Computed properties of CdFe2Br6 (P-31m)

This crystal was built from CdMn2Br6 (P-31m; itself a constructed crystal) by replacing Mn by Fe.

rVV10: plane-wave DFT (our DFT code), gave the structure
r2SCAN+rVV10: meta-GGA DFT (our DFT code), relaxed for itself

Computing times, on virtual CPUs of a shared AMD EPYC server
Method | k-points | One run
rVV10 (our DFT code) | 5×5×5 | 43 s on 1 CPU
r2SCAN+rVV10 (our DFT code) | 5×5×5 | 27 s on 2 CPUs
TM (VASP) | 5×5×5 | not given
PBEsol+DMFT (w2dynamics) | 6×6×6 | not given
One run is the wall time to compute the 9-atom cell from scratch, at fixed geometry with those k-points, plus any analysis of its bands, orbitals and charges, which differs between methods. DMFT's k-points and times are for primitive cells, which can have fewer atoms, and one run covers its bands and all the iterations of its loop.

rVV10 often misses the gap of magnetic compounds like this one. The formation energy's elemental references include the Br2 molecule. Bulk CdFe2Br6 was computed with parallel spins. At its relaxed geometry under rVV10, the lower of two antiparallel starts ends within 15 meV per magnetic atom, so the true order is left open. The geometry comes from the rVV10 functional, which tends to make lattice constants too large, by up to about 3%.

The crystal is trigonal (P-31m). Its primitive cell in POSCAR format:
CdFe2Br6
1.0
6.7288 0 0
-3.3644 5.8273 0
0 0 6.1482
Fe Br Cd
2 6 1
Direct
0.3333 0.6667 0
0.6667 0.3333 0
0.3495 0 0.2466
0.6505 0 0.7534
0 0.3495 0.2466
0 0.6505 0.7534
0.6505 0.6505 0.2466
0.3495 0.3495 0.7534
0 0 0

Property | Method and value
Formation energy (eV/atom) | rVV10 gives −0.794, r2SCAN+rVV10 gives −0.972
Spin moment per atom (μB) | rVV10 gives 0.89, r2SCAN+rVV10 gives 0.89
Volume per atom (Å³) | rVV10 gives 26.79, r2SCAN+rVV10 gives 26.25
Highest TO phonon at Γ (cm⁻¹) | rVV10 gives 174, r2SCAN+rVV10 gives 191

It has no band gap in rVV10. Local-orbital LDA in the program SIESTA disagrees on the volume per atom, giving 23.89 Å³. The hybrid HSE06 in our DFT code has no result, as its electronic state failed the program's own checks. The hybrid HSE06 in the program VASP has no result, as it failed a test of convergence. Dynamical mean-field theory (PBEsol+DMFT in w2dynamics; U = 7.2 eV and J = 0.82 eV on Fe d; a static U of 3 eV on Br p) describes the paramagnet at 600 K. Such results depend on U and J, and a gap is typically 0.6 eV off. The paramagnet is an insulator, whose states are 92% Fe d just below the gap and 4% just above. It has a gap of about 2.1 eV and unscreened d moments of up to 3.9 μB.

At 0 K, rVV10 finds it unstable against strain.